Relaxed surfaces of Ga2O3 (C2/m)

Miller indices refer to the conventional cell with roughly a = 12.2 Å, b = 3.0 Å, c = 5.8 Å, beta = 103.8°. A slab's termination, or an adsorbate's site, needn't be the most stable one. Unless it was free, the lattice is the bulk crystal's, which may come from another functional.

A (010) slab (28 Ga and 42 O atoms), relaxed in r2SCAN+rVV10:
70
Lattice="5.7963 0 0 2.8845 11.8535 0 0 0 23.0373" pbc="T T F"
O 3.129 1.98 6.901
O 5.75 2.307 6.865
O 5.773 5.876 6.889
O 2.908 5.977 6.889
O 2.931 9.547 6.865
O 5.552 9.874 6.901
Ga 1.503 1.474 7.198
Ga 5.82 4.138 7.237
Ga 2.861 7.715 7.237
Ga 7.178 10.379 7.198
O 1.344 0.091 8.398
Ga 4.244 1.862 8.383
Ga 2.897 4.953 8.381
Ga 5.784 6.901 8.381
Ga 4.437 9.991 8.383
O 7.337 11.762 8.398
O 1.369 3.924 8.563
O 4.434 3.876 8.554
O 7.311 7.929 8.563
O 4.247 7.977 8.554
Ga 1.434 1.034 10
O 3.072 1.848 9.972
O 5.657 2.036 9.967
O 2.928 5.908 9.998
O 5.753 5.945 9.998
O 3.024 9.817 9.967
O 5.609 10.005 9.972
Ga 7.247 10.819 10
Ga 5.89 4.022 10.051
Ga 2.791 7.832 10.051
O 1.368 0.031 11.519
Ga 4.234 1.874 11.519
O 4.473 3.849 11.519
O 1.326 3.925 11.519
Ga 2.901 4.873 11.519
Ga 5.78 6.981 11.519
O 7.355 7.929 11.519
O 4.208 8.005 11.519
Ga 4.447 9.979 11.519
O 7.312 11.823 11.519
Ga 1.434 1.034 13.037
Ga 5.89 4.022 12.986
O 2.928 5.908 13.039
O 5.753 5.945 13.039
Ga 2.791 7.832 12.986
Ga 7.247 10.819 13.037
O 3.072 1.848 13.065
O 5.657 2.036 13.071
O 3.024 9.817 13.071
O 5.609 10.005 13.065
O 1.369 3.924 14.474
O 4.434 3.876 14.483
O 7.311 7.929 14.474
O 4.247 7.977 14.483
O 1.344 0.091 14.639
O 7.337 11.762 14.639
Ga 4.244 1.862 14.655
Ga 2.897 4.953 14.657
Ga 5.784 6.901 14.657
Ga 4.437 9.991 14.655
Ga 1.503 1.474 15.839
Ga 5.82 4.138 15.8
Ga 2.861 7.715 15.8
Ga 7.178 10.379 15.839
O 3.129 1.98 16.136
O 5.773 5.876 16.148
O 2.908 5.977 16.148
O 5.552 9.874 16.136
O 5.75 2.307 16.172
O 2.931 9.547 16.172

A (010) slab (44 Ga and 66 O atoms), relaxed in r2SCAN+rVV10 with the first 50 atoms held:
110
Lattice="5.7963 0 0 2.8845 11.8535 0 0 0 29.1022" pbc="T T F"
O 1.407 0.043 11.519
Ga 4.257 1.883 11.519
O 4.482 3.876 11.519
O 1.291 3.965 11.519
Ga 2.894 4.849 11.519
Ga 5.786 7.004 11.519
O 7.39 7.888 11.519
O 4.199 7.977 11.519
Ga 4.423 9.97 11.519
O 7.274 11.81 11.519
Ga 1.446 1.077 13.035
O 3.049 1.962 13.035
O 5.655 2.051 13.035
Ga 5.879 4.043 13.035
O 2.934 5.883 13.035
O 5.747 5.97 13.035
Ga 2.802 7.81 13.035
O 3.026 9.803 13.035
O 5.632 9.892 13.035
Ga 7.235 10.776 13.035
O 1.407 0.043 14.551
Ga 4.257 1.883 14.551
O 4.482 3.876 14.551
O 1.291 3.965 14.551
Ga 2.894 4.849 14.551
Ga 5.786 7.004 14.551
O 7.39 7.888 14.551
O 4.199 7.977 14.551
Ga 4.423 9.97 14.551
O 7.274 11.81 14.551
Ga 1.446 1.077 16.067
O 3.049 1.962 16.067
O 5.655 2.051 16.067
Ga 5.879 4.043 16.067
O 2.934 5.883 16.067
O 5.747 5.97 16.067
Ga 2.802 7.81 16.067
O 3.026 9.803 16.067
O 5.632 9.892 16.067
Ga 7.235 10.776 16.067
O 1.407 0.043 17.584
Ga 4.257 1.883 17.584
O 4.482 3.876 17.584
O 1.291 3.965 17.584
Ga 2.894 4.849 17.584
Ga 5.786 7.004 17.584
O 7.39 7.888 17.584
O 4.199 7.977 17.584
Ga 4.423 9.97 17.584
O 7.274 11.81 17.584
O 3.129 1.981 6.904
O 5.75 2.305 6.867
O 5.774 5.878 6.886
O 2.907 5.975 6.886
O 2.931 9.549 6.867
O 5.552 9.873 6.904
Ga 1.503 1.475 7.201
Ga 5.819 4.14 7.234
Ga 2.862 7.714 7.234
Ga 7.178 10.379 7.201
O 1.348 0.093 8.405
Ga 4.246 1.864 8.385
Ga 2.894 4.949 8.377
Ga 5.787 6.904 8.377
Ga 4.435 9.989 8.385
O 7.333 11.761 8.405
O 1.364 3.925 8.564
O 4.435 3.878 8.551
O 7.317 7.929 8.564
O 4.246 7.976 8.551
Ga 1.445 1.045 10.001
O 3.079 1.87 9.975
O 5.661 2.041 9.975
Ga 5.877 4.042 10.05
O 2.929 5.89 9.996
O 5.752 5.963 9.996
Ga 2.803 7.811 10.05
O 3.02 9.812 9.975
O 5.602 9.983 9.975
Ga 7.235 10.808 10.001
Ga 1.445 1.045 19.101
O 3.079 1.87 19.127
O 5.661 2.041 19.127
Ga 5.877 4.042 19.053
O 2.929 5.89 19.106
O 5.752 5.963 19.106
Ga 2.803 7.811 19.053
O 3.02 9.812 19.127
O 5.602 9.983 19.127
Ga 7.235 10.808 19.101
O 1.364 3.925 20.538
O 7.317 7.929 20.538
O 4.435 3.878 20.552
O 4.246 7.976 20.552
O 1.348 0.093 20.697
Ga 4.246 1.864 20.717
Ga 2.894 4.949 20.725
Ga 5.787 6.904 20.725
Ga 4.435 9.989 20.717
O 7.333 11.761 20.697
Ga 1.503 1.475 21.901
Ga 5.819 4.14 21.868
Ga 2.862 7.714 21.868
Ga 7.178 10.379 21.901
O 3.129 1.981 22.198
O 5.75 2.305 22.235
O 5.774 5.878 22.216
O 2.907 5.975 22.216
O 2.931 9.549 22.235
O 5.552 9.873 22.198
